Relaxed structures: Fd-3m Pd13Te3(110) on P-4m2 CdZnTe2(100) [zincblende (110)]

1 cell of Pd13Te3(110) on 4 of CdZnTe2(100), with [1-10] along [010]; the film is strained by +0.1% and −1.7% in the plane and +0.7% along its normal. The learned potential PET-MAD placed the film on the substrate, for up to three pairs of terminations. DFT then relaxed up to 6 Å on each side of the interface, with the rest of the substrate held and the rest of the film rigid, and the same atoms of each slab alone.

The interface (20 Cd, 78 Pd, 58 Te and 20 Zn atoms), relaxed in r2SCAN+rVV10:
176
Lattice="8.861 0 0 0 12.7613 0 0 0 48" pbc="T T F"
Te 2.211 4.465 6.936
Te 6.642 4.465 6.936
Te 2.211 10.846 6.936
Te 6.642 10.846 6.936
Cd 4.427 5.92 7.655
Cd 8.857 5.92 7.655
Cd 4.427 12.3 7.655
Cd 8.857 12.3 7.655
Zn 2.213 3.23 9.242
Zn 6.643 3.23 9.242
Zn 2.213 9.61 9.242
Zn 6.643 9.61 9.242
Te 4.428 1.747 9.301
Te 8.858 1.747 9.301
Te 4.428 8.128 9.301
Te 8.858 8.128 9.301
Cd 0 0 11.505
Cd 4.431 0 11.505
Te 2.215 4.653 11.505
Te 6.646 4.653 11.505
Cd 0 6.381 11.505
Cd 4.431 6.381 11.505
Te 2.215 11.034 11.505
Te 6.646 11.034 11.505
Te 0 1.727 13.72
Te 4.431 1.727 13.72
Zn 2.215 3.19 13.72
Zn 6.646 3.19 13.72
Te 0 8.108 13.72
Te 4.431 8.108 13.72
Zn 2.215 9.571 13.72
Zn 6.646 9.571 13.72
Cd 0 0 15.936
Cd 4.431 0 15.936
Te 2.215 4.653 15.936
Te 6.646 4.653 15.936
Cd 0 6.381 15.936
Cd 4.431 6.381 15.936
Te 2.215 11.034 15.936
Te 6.646 11.034 15.936
Te 0 1.727 18.151
Te 4.431 1.727 18.151
Zn 2.215 3.19 18.151
Zn 6.646 3.19 18.151
Te 0 8.108 18.151
Te 4.431 8.108 18.151
Zn 2.215 9.571 18.151
Zn 6.646 9.571 18.151
Cd 0 0 20.366
Cd 4.431 0 20.366
Te 2.215 4.653 20.366
Te 6.646 4.653 20.366
Cd 0 6.381 20.366
Cd 4.431 6.381 20.366
Te 2.215 11.034 20.366
Te 6.646 11.034 20.366
Te 4.422 1.792 22.518
Te 0.001 1.686 22.604
Zn 2.17 3.193 22.58
Zn 6.681 3.179 22.556
Te 4.389 8.1 22.584
Te 8.832 8.085 22.611
Zn 6.611 9.53 22.561
Zn 2.172 9.552 22.575
Cd 4.485 12.741 24.6
Te 6.626 4.652 24.736
Cd 4.366 6.276 24.713
Te 2.165 4.611 24.811
Cd 8.855 6.345 24.848
Te 2.26 11.044 24.787
Te 6.641 11.01 24.785
Cd 8.86 12.685 24.816
Zn 6.378 3.084 26.821
Te 4.155 1.646 26.93
Te 8.688 1.788 26.935
Te 4.749 7.986 26.945
Te 0.077 8.18 26.99
Zn 2.431 9.744 27.036
Zn 2.075 3.56 27.256
Zn 5.873 10.731 27.304
Pd 2.44 7.569 28.195
Pd 6.852 8.637 28.583
Pd 4.785 3.551 28.796
Pd 4.758 12.631 28.757
Pd 0.338 0.311 28.986
Pd 0.198 3.452 29.043
Te 6.92 5.01 29.038
Pd 6.83 1.669 29.101
Pd 4.306 9.736 29.058
Pd 2.611 1.89 29.224
Pd 2.485 5.03 29.192
Pd 4.824 6.649 29.25
Pd 0.106 6.666 29.242
Pd 0.582 9.66 29.183
Te 2.396 11.601 29.169
Pd 7.164 11.351 29.266
Pd 4.79 1.838 31.206
Pd 2.578 6.848 31.249
Te 6.925 0.269 31.303
Pd 0.314 1.816 31.345
Te 2.501 3.397 31.316
Pd 6.986 3.59 31.261
Pd 4.561 4.866 31.304
Pd 6.921 6.589 31.286
Pd 7.018 9.582 31.312
Pd 2.506 9.857 31.334
Pd 4.938 11.438 31.265
Pd 0.167 11.527 31.327
Pd 2.579 0.118 31.433
Pd 0.502 4.948 31.356
Te 0.346 8.184 31.417
Te 4.764 8.296 31.365
Pd 6.959 1.71 33.38
Pd 2.536 1.988 33.424
Pd 4.847 6.624 33.435
Pd 0.188 6.614 33.51
Pd 0.414 9.828 33.498
Pd 4.632 9.823 33.507
Pd 2.525 5.043 33.568
Te 6.945 5.013 33.565
Te 2.527 11.405 33.61
Pd 6.955 11.418 33.55
Pd 0.419 0.24 33.683
Pd 4.635 0.24 33.682
Pd 0.203 3.428 33.679
Pd 4.851 3.43 33.68
Pd 2.526 8.091 33.762
Pd 6.958 8.34 33.764
Pd 2.527 0.231 35.84
Pd 6.958 0.398 35.839
Te 0.311 1.836 35.838
Te 4.743 1.835 35.837
Pd 2.527 3.271 35.839
Pd 6.957 3.439 35.838
Pd 0.495 5.13 35.838
Pd 4.558 5.132 35.839
Pd 6.958 6.46 35.838
Te 2.526 6.631 35.838
Pd 0.312 8.216 35.839
Pd 4.742 8.213 35.839
Te 6.957 9.8 35.84
Pd 2.528 9.97 35.839
Pd 0.129 11.298 35.839
Pd 4.926 11.3 35.839
Pd 0.522 0.299 37.943
Pd 4.531 0.3 37.943
Pd 0.103 3.372 37.944
Pd 4.949 3.372 37.944
Pd 2.526 8.133 37.856
Pd 6.958 8.299 37.855
Pd 2.526 5.034 37.995
Pd 6.956 11.399 37.993
Te 6.956 5.077 38.08
Te 2.528 11.351 38.079
Pd 0.254 6.628 38.265
Pd 4.8 6.624 38.265
Pd 0.368 9.813 38.269
Pd 4.685 9.807 38.27
Pd 6.958 1.376 38.533
Pd 2.526 2.294 38.537
Pd 2.524 0.039 40.183
Pd 6.955 3.62 40.184
Pd 0.742 4.726 40.22
Pd 4.306 4.723 40.221
Pd 6.96 6.649 40.212
Pd 2.524 6.79 40.22
Pd 6.955 9.638 40.219
Pd 2.529 9.776 40.213
Pd 5.193 11.722 40.218
Pd 8.718 11.724 40.219
Pd 0.316 1.837 40.316
Pd 4.734 1.838 40.315
Te 0.312 8.221 40.443
Te 4.743 8.209 40.444
Te 6.953 0.676 41.077
Te 2.523 3.031 41.069

The strained slab of Fd-3m Pd13Te3(110) alone (78 Pd and 18 Te atoms), relaxed in r2SCAN+rVV10:
96
Lattice="8.861 0 0 0 12.7613 0 0 0 25.6" pbc="T T F"
Te 6.938 4.977 6.651
Te 2.501 11.464 6.651
Pd 2.506 7.99 6.821
Pd 6.932 8.451 6.821
Pd 0.444 0.273 6.887
Pd 4.563 0.266 6.888
Pd 0.133 3.406 6.888
Pd 4.876 3.412 6.887
Pd 6.933 1.612 7.015
Pd 2.507 2.066 7.014
Pd 2.503 5 7.013
Pd 0.173 6.619 7.025
Pd 4.836 6.611 7.024
Pd 0.404 9.823 7.025
Pd 4.603 9.83 7.023
Pd 6.936 11.441 7.014
Pd 2.505 0.084 9.026
Pd 6.935 3.595 9.026
Te 6.934 0.235 9.127
Te 2.503 3.444 9.125
Pd 6.934 6.57 9.051
Te 0.29 8.22 9.11
Te 4.72 8.222 9.104
Pd 2.504 9.871 9.051
Pd 0.289 1.839 9.172
Pd 4.72 1.84 9.17
Pd 0.457 4.924 9.189
Pd 4.551 4.923 9.191
Pd 2.505 6.774 9.21
Pd 6.936 9.666 9.211
Pd 0.121 11.518 9.19
Pd 4.888 11.516 9.192
Pd 6.934 1.731 11.188
Pd 2.505 1.949 11.187
Te 6.935 5.022 11.318
Pd 0.161 6.648 11.308
Pd 4.848 6.65 11.306
Pd 0.418 9.793 11.308
Pd 4.591 9.79 11.308
Te 2.505 11.42 11.319
Pd 2.504 5.032 11.412
Pd 6.935 11.408 11.412
Pd 0.397 0.245 11.499
Pd 4.612 0.245 11.498
Pd 0.181 3.433 11.496
Pd 4.828 3.436 11.497
Pd 2.504 8.096 11.578
Pd 6.936 8.346 11.58
Pd 2.504 0.237 13.656
Pd 6.936 0.404 13.655
Te 0.289 1.841 13.655
Te 4.72 1.84 13.654
Pd 2.505 3.276 13.655
Pd 6.935 3.445 13.654
Pd 0.472 5.136 13.655
Pd 4.535 5.137 13.655
Pd 6.935 6.465 13.655
Te 2.504 6.637 13.654
Pd 0.289 8.222 13.655
Pd 4.72 8.218 13.656
Te 6.934 9.805 13.656
Pd 2.506 9.975 13.656
Pd 0.107 11.303 13.655
Pd 4.903 11.305 13.655
Pd 2.503 8.138 15.672
Pd 6.936 8.304 15.671
Pd 0.499 0.304 15.759
Pd 4.508 0.305 15.76
Pd 0.08 3.378 15.76
Pd 4.927 3.377 15.76
Pd 2.503 5.039 15.811
Pd 6.933 11.405 15.81
Te 6.933 5.082 15.897
Te 2.506 11.356 15.895
Pd 0.231 6.633 16.081
Pd 4.777 6.63 16.082
Pd 0.345 9.818 16.085
Pd 4.663 9.813 16.087
Pd 6.936 1.381 16.349
Pd 2.503 2.3 16.353
Pd 2.501 0.044 17.999
Pd 6.932 3.626 18.001
Pd 0.719 4.731 18.037
Pd 4.284 4.728 18.037
Pd 6.938 6.654 18.029
Pd 2.501 6.795 18.037
Pd 6.932 9.644 18.035
Pd 2.506 9.781 18.029
Pd 5.17 11.727 18.034
Pd 8.695 11.729 18.035
Pd 0.293 1.842 18.132
Pd 4.711 1.844 18.131
Te 0.289 8.226 18.26
Te 4.72 8.214 18.261
Te 6.93 0.682 18.893
Te 2.5 3.037 18.885

The interface (20 Cd, 78 Pd, 58 Te and 20 Zn atoms), relaxed in r2SCAN+rVV10:
176
Lattice="8.861 0 0 0 12.7613 0 0 0 48" pbc="T T F"
Te 4.429 1.645 6.802
Te 8.859 1.645 6.802
Te 4.429 8.025 6.802
Te 8.859 8.025 6.802
Zn 2.212 2.778 7.591
Zn 6.643 2.778 7.591
Zn 2.212 9.159 7.591
Zn 6.643 9.159 7.591
Cd 0.002 0.088 9.146
Cd 4.432 0.088 9.146
Cd 0.002 6.468 9.146
Cd 4.432 6.468 9.146
Te 2.215 4.718 9.315
Te 6.645 4.718 9.315
Te 2.215 11.098 9.315
Te 6.645 11.098 9.315
Te 0 1.727 11.47
Te 4.431 1.727 11.47
Zn 2.215 3.19 11.47
Zn 6.646 3.19 11.47
Te 0 8.108 11.47
Te 4.431 8.108 11.47
Zn 2.215 9.571 11.47
Zn 6.646 9.571 11.47
Cd 0 0 13.686
Cd 4.431 0 13.686
Te 2.215 4.653 13.686
Te 6.646 4.653 13.686
Cd 0 6.381 13.686
Cd 4.431 6.381 13.686
Te 2.215 11.034 13.686
Te 6.646 11.034 13.686
Te 0 1.727 15.901
Te 4.431 1.727 15.901
Zn 2.215 3.19 15.901
Zn 6.646 3.19 15.901
Te 0 8.108 15.901
Te 4.431 8.108 15.901
Zn 2.215 9.571 15.901
Zn 6.646 9.571 15.901
Cd 0 0 18.116
Cd 4.431 0 18.116
Te 2.215 4.653 18.116
Te 6.646 4.653 18.116
Cd 0 6.381 18.116
Cd 4.431 6.381 18.116
Te 2.215 11.034 18.116
Te 6.646 11.034 18.116
Te 0 1.727 20.331
Te 4.431 1.727 20.331
Zn 2.215 3.19 20.331
Zn 6.646 3.19 20.331
Te 0 8.108 20.331
Te 4.431 8.108 20.331
Zn 2.215 9.571 20.331
Zn 6.646 9.571 20.331
Te 6.668 4.641 22.543
Cd 4.448 6.332 22.519
Cd 0.021 6.369 22.546
Te 2.214 11.037 22.532
Te 6.667 11.123 22.474
Cd 0.045 0.048 22.58
Cd 4.405 0.019 22.556
Te 2.222 4.638 22.562
Zn 6.627 9.631 24.609
Zn 6.619 3.122 24.71
Te 4.469 8.116 24.698
Te 8.844 8.133 24.744
Zn 2.244 9.531 24.709
Te 4.398 1.705 24.799
Te 8.851 1.735 24.812
Zn 2.195 3.183 24.797
Cd 4.534 12.558 26.828
Cd 8.783 6.451 26.921
Te 2.2 11.014 26.9
Te 6.452 4.517 26.991
Te 2.258 4.672 27.015
Te 6.843 10.914 26.989
Cd 0.071 0.299 27.211
Cd 5.331 7.445 27.236
Pd 8.759 4.143 28.27
Pd 4.343 5.195 28.594
Pd 6.433 0.119 28.89
Pd 6.483 9.269 28.987
Pd 2.172 0.003 29.098
Pd 2.022 9.639 29.078
Pd 6.86 6.288 29.227
Te 4.289 1.57 29.276
Pd 2.251 3.258 29.337
Pd 1.786 6.197 29.288
Pd 4.364 11.024 29.289
Pd 8.73 1.667 29.43
Pd 6.376 3.26 29.366
Te 8.822 8.161 29.365
Pd 8.6 11.21 29.353
Pd 4.06 7.908 29.453
Pd 6.631 1.434 31.429
Pd 4.274 3.178 31.444
Pd 4.184 6.134 31.447
Pd 6.259 8.013 31.426
Te 4.263 9.602 31.448
Pd 6.428 11.178 31.362
Te 8.694 12.717 31.432
Pd 4.218 0.131 31.454
Pd 1.851 1.501 31.472
Pd 8.623 3.419 31.464
Te 1.994 4.75 31.53
Te 6.44 4.861 31.501
Pd 8.697 6.412 31.468
Pd 2.158 8.106 31.452
Pd 2.021 11.151 31.464
Pd 8.61 9.461 31.596
Pd 4.237 11.03 33.539
Pd 2.139 3.183 33.638
Pd 6.349 3.19 33.58
Pd 1.921 6.389 33.627
Pd 6.565 6.39 33.65
Pd 8.663 11.33 33.568
Te 4.247 1.587 33.717
Pd 8.667 1.595 33.707
Pd 4.237 7.979 33.694
Pd 2.131 0 33.825
Te 8.673 7.971 33.758
Pd 1.916 9.571 33.826
Pd 6.561 9.571 33.827
Pd 6.345 12.759 33.824
Pd 8.668 4.66 33.906
Pd 4.239 4.91 33.908
Pd 4.238 0.009 35.982
Pd 1.839 1.702 35.983
Pd 6.637 1.7 35.983
Pd 4.239 3.03 35.983
Te 8.668 3.201 35.982
Pd 2.023 4.783 35.984
Pd 6.454 4.786 35.983
Te 4.237 6.37 35.984
Pd 8.67 6.54 35.984
Pd 2.207 7.87 35.983
Pd 6.271 7.868 35.983
Pd 8.669 9.562 35.984
Pd 4.239 9.729 35.983
Te 2.023 11.166 35.982
Te 6.453 11.167 35.983
Pd 8.669 12.602 35.983
Pd 8.667 4.703 38
Pd 4.239 4.869 37.999
Pd 8.668 1.603 38.139
Pd 4.237 7.969 38.138
Pd 1.811 9.631 38.087
Pd 6.664 9.63 38.087
Pd 2.23 12.703 38.088
Pd 6.244 12.703 38.088
Te 4.237 1.647 38.225
Te 8.67 7.92 38.223
Pd 2.08 3.194 38.41
Pd 6.395 3.197 38.409
Pd 1.966 6.377 38.415
Pd 6.51 6.383 38.413
Pd 4.239 10.707 38.677
Pd 8.668 11.625 38.681
Pd 4.235 0.19 40.329
Pd 8.666 9.37 40.327
Pd 1.587 1.292 40.365
Pd 6.883 1.296 40.365
Pd 4.241 3.218 40.357
Pd 8.665 3.36 40.365
Pd 4.235 6.208 40.363
Pd 8.671 6.346 40.357
Pd 2.474 8.292 40.362
Pd 5.998 8.294 40.363
Pd 2.015 11.169 40.459
Pd 6.458 11.168 40.46
Te 2.023 4.779 40.589
Te 6.454 4.79 40.588
Te 4.234 10.008 41.221
Te 8.665 12.362 41.213

The interface (20 Cd, 78 Pd, 58 Te and 20 Zn atoms), relaxed in r2SCAN+rVV10:
176
Lattice="8.861 0 0 0 12.7613 0 0 0 48" pbc="T T F"
Te 4.429 1.645 7.034
Te 8.859 1.645 7.034
Te 4.429 8.025 7.034
Te 8.859 8.025 7.034
Zn 2.212 2.778 7.823
Zn 6.643 2.778 7.823
Zn 2.212 9.159 7.823
Zn 6.643 9.159 7.823
Cd 0.002 0.088 9.378
Cd 4.432 0.088 9.378
Cd 0.002 6.468 9.378
Cd 4.432 6.468 9.378
Te 2.215 4.718 9.548
Te 6.645 4.718 9.548
Te 2.215 11.098 9.548
Te 6.645 11.098 9.548
Te 0 1.727 11.703
Te 4.431 1.727 11.703
Zn 2.215 3.19 11.703
Zn 6.646 3.19 11.703
Te 0 8.108 11.703
Te 4.431 8.108 11.703
Zn 2.215 9.571 11.703
Zn 6.646 9.571 11.703
Cd 0 0 13.918
Cd 4.431 0 13.918
Te 2.215 4.653 13.918
Te 6.646 4.653 13.918
Cd 0 6.381 13.918
Cd 4.431 6.381 13.918
Te 2.215 11.034 13.918
Te 6.646 11.034 13.918
Te 0 1.727 16.133
Te 4.431 1.727 16.133
Zn 2.215 3.19 16.133
Zn 6.646 3.19 16.133
Te 0 8.108 16.133
Te 4.431 8.108 16.133
Zn 2.215 9.571 16.133
Zn 6.646 9.571 16.133
Cd 0 0 18.349
Cd 4.431 0 18.349
Te 2.215 4.653 18.349
Te 6.646 4.653 18.349
Cd 0 6.381 18.349
Cd 4.431 6.381 18.349
Te 2.215 11.034 18.349
Te 6.646 11.034 18.349
Te 0 1.727 20.564
Te 4.431 1.727 20.564
Zn 2.215 3.19 20.564
Zn 6.646 3.19 20.564
Te 0 8.108 20.564
Te 4.431 8.108 20.564
Zn 2.215 9.571 20.564
Zn 6.646 9.571 20.564
Te 2.268 4.792 22.697
Te 6.658 4.797 22.663
Cd 4.382 12.656 22.704
Cd 8.839 12.667 22.739
Cd 0.035 6.477 22.844
Te 2.18 10.936 22.822
Te 6.617 10.961 22.828
Cd 4.464 6.544 22.898
Zn 6.633 3.16 24.669
Te 0.011 1.802 24.819
Te 4.399 1.793 24.779
Zn 2.188 3.264 24.799
Zn 2.209 9.517 25.116
Zn 6.693 9.572 25.147
Te 8.858 8.028 25.183
Te 4.455 8.1 25.243
Cd 4.819 12.713 26.773
Te 2.423 11.31 27.035
Te 7.265 11.375 27.039
Te 6.272 4.285 27.058
Te 1.981 4.354 27.262
Cd 8.385 6.203 27.305
Cd 0.394 0.836 27.396
Cd 4.191 6.216 27.353
Pd 1.512 2.516 29.303
Pd 5.886 2.761 29.312
Pd 5.754 12.192 29.269
Pd 1.232 5.851 29.441
Pd 3.554 10.392 29.389
Pd 6.067 5.705 29.468
Te 5.772 8.943 29.489
Pd 8.111 10.678 29.531
Pd 1.597 12.35 29.495
Te 3.804 1.081 29.64
Pd 3.579 4.431 29.591
Pd 7.984 7.594 29.648
Te 1.343 8.913 29.55
Pd 3.572 7.433 29.686
Pd 7.996 0.977 29.79
Te 8.226 3.999 29.935
Pd 1.23 10.553 31.644
Pd 5.841 10.572 31.582
Pd 5.844 0.954 31.735
Pd 3.543 2.522 31.681
Pd 1.427 7.404 31.721
Pd 5.668 7.396 31.652
Pd 3.531 12.153 31.717
Pd 1.258 1.002 31.821
Te 3.573 5.774 31.834
Pd 7.95 5.817 31.828
Te 7.988 12.099 31.84
Pd 1.425 4.208 31.86
Pd 5.675 4.177 31.857
Pd 7.948 2.635 31.982
Pd 7.959 8.899 32.042
Pd 3.553 9.147 31.956
Pd 3.485 1.143 34.044
Te 1.229 2.581 34.024
Te 5.705 2.582 34.01
Pd 5.843 5.903 34.049
Pd 1.279 8.989 34.046
Pd 5.687 8.988 34.008
Pd 5.517 12.05 33.99
Pd 1.433 12.062 34.027
Pd 7.862 0.893 34.09
Pd 3.454 4.178 34.051
Pd 1.102 5.904 34.056
Pd 3.476 7.243 34.052
Te 7.903 7.385 34.078
Te 3.473 10.572 34.067
Pd 7.905 10.715 34.108
Pd 7.904 4.117 34.176
Pd 7.865 8.851 36.126
Pd 3.438 9.101 36.124
Pd 1.114 1.004 36.207
Pd 5.758 1.003 36.205
Pd 1.33 4.189 36.207
Pd 5.543 4.188 36.207
Te 3.436 5.787 36.319
Pd 7.867 5.786 36.319
Pd 3.436 12.167 36.318
Te 7.867 12.168 36.318
Pd 1.329 7.382 36.432
Pd 5.544 7.382 36.431
Pd 1.112 10.57 36.428
Pd 5.76 10.572 36.429
Pd 3.437 2.48 36.493
Pd 7.868 2.712 36.494
Pd 1.041 5.651 38.518
Pd 5.832 5.654 38.517
Pd 7.866 7.537 38.513
Pd 3.436 10.412 38.511
Pd 1.398 12.298 38.515
Pd 5.473 12.3 38.517
Pd 7.866 0.82 38.621
Te 3.434 1.037 38.584
Pd 1.223 2.597 38.563
Pd 5.649 2.597 38.56
Te 7.865 4.15 38.587
Pd 3.437 4.375 38.622
Pd 3.434 7.326 38.593
Te 1.218 8.976 38.597
Te 5.652 8.977 38.596
Pd 7.867 10.63 38.589
Pd 5.576 7.353 40.649
Pd 1.145 10.604 40.648
Pd 3.435 2.449 40.676
Pd 7.871 2.742 40.68
Pd 7.867 5.769 40.688
Pd 1.3 7.35 40.65
Pd 5.731 10.601 40.651
Pd 3.439 12.182 40.687
Pd 1.109 0.988 40.836
Pd 5.766 0.996 40.836
Pd 1.336 4.203 40.839
Pd 5.538 4.199 40.838
Pd 7.869 8.823 40.883
Pd 3.438 9.132 40.886
Te 3.438 5.75 40.98
Te 7.865 12.205 40.98

The strained slab of Fd-3m Pd13Te3(110) alone (78 Pd and 18 Te atoms), relaxed in r2SCAN+rVV10:
96
Lattice="8.861 0 0 0 12.7613 0 0 0 25.6" pbc="T T F"
Te 7.879 3.427 6.683
Te 3.45 0.994 7.303
Te 1.234 9.012 7.394
Te 5.666 9.014 7.394
Pd 1.366 2.602 7.58
Pd 5.533 2.602 7.58
Pd 0.565 5.345 7.622
Pd 6.332 5.346 7.622
Pd 1.393 12.261 7.589
Pd 5.507 12.26 7.59
Pd 7.88 0.839 7.672
Pd 3.449 4.499 7.706
Pd 3.453 7.47 7.662
Pd 7.88 7.598 7.652
Pd 3.449 10.405 7.682
Pd 7.882 10.573 7.676
Pd 7.882 3.043 9.305
Pd 3.451 2.386 9.503
Pd 1.26 7.354 9.499
Pd 5.642 7.356 9.502
Pd 1.197 10.534 9.634
Pd 5.706 10.533 9.632
Pd 3.452 12.28 9.733
Te 3.451 5.904 9.809
Te 7.881 12.097 9.822
Pd 1.023 1.089 9.881
Pd 5.878 1.089 9.883
Pd 1.398 4.197 9.918
Pd 5.504 4.197 9.917
Pd 7.882 5.812 9.904
Pd 7.883 8.895 10.046
Pd 3.451 9.014 10.048
Pd 7.886 1.002 12.018
Pd 3.46 1.169 12.005
Te 1.243 2.599 12.041
Te 5.673 2.604 12.041
Pd 7.89 4.008 11.98
Pd 3.455 4.176 11.969
Pd 1.089 5.913 12.015
Pd 5.825 5.909 12.015
Pd 1.241 8.957 11.973
Pd 5.673 8.961 11.973
Te 3.455 10.592 12.028
Pd 1.413 12.069 11.985
Pd 5.502 12.065 11.985
Pd 3.459 7.227 12.098
Te 7.886 7.363 12.051
Pd 7.89 10.732 12.079
Pd 7.888 8.857 14.088
Pd 3.461 9.106 14.086
Pd 1.137 1.01 14.168
Pd 5.781 1.009 14.167
Pd 1.352 4.195 14.169
Pd 5.566 4.194 14.169
Te 3.459 5.792 14.281
Pd 7.89 5.791 14.281
Pd 3.458 12.172 14.28
Te 7.89 12.174 14.279
Pd 1.351 7.388 14.393
Pd 5.567 7.388 14.393
Pd 1.135 10.575 14.39
Pd 5.782 10.578 14.391
Pd 3.459 2.486 14.454
Pd 7.891 2.718 14.456
Te 3.457 1.042 16.546
Pd 1.245 2.603 16.524
Pd 5.671 2.603 16.522
Te 7.888 4.156 16.549
Pd 1.064 5.657 16.48
Pd 5.854 5.659 16.479
Pd 7.889 7.543 16.475
Pd 3.458 10.418 16.473
Pd 1.421 12.303 16.477
Pd 5.496 12.306 16.479
Pd 7.889 0.826 16.583
Pd 3.459 4.38 16.583
Pd 3.457 7.331 16.555
Te 1.241 8.982 16.558
Te 5.674 8.983 16.558
Pd 7.889 10.635 16.55
Pd 3.458 2.455 18.638
Pd 7.893 2.747 18.642
Pd 1.323 7.356 18.612
Pd 5.599 7.358 18.611
Pd 1.167 10.609 18.61
Pd 5.754 10.607 18.612
Pd 3.462 12.187 18.648
Pd 7.889 5.775 18.65
Pd 1.132 0.993 18.798
Pd 5.789 1.002 18.798
Pd 1.358 4.208 18.801
Pd 5.561 4.205 18.799
Pd 7.892 8.829 18.845
Pd 3.46 9.138 18.847
Te 3.461 5.756 18.941
Te 7.888 12.21 18.941
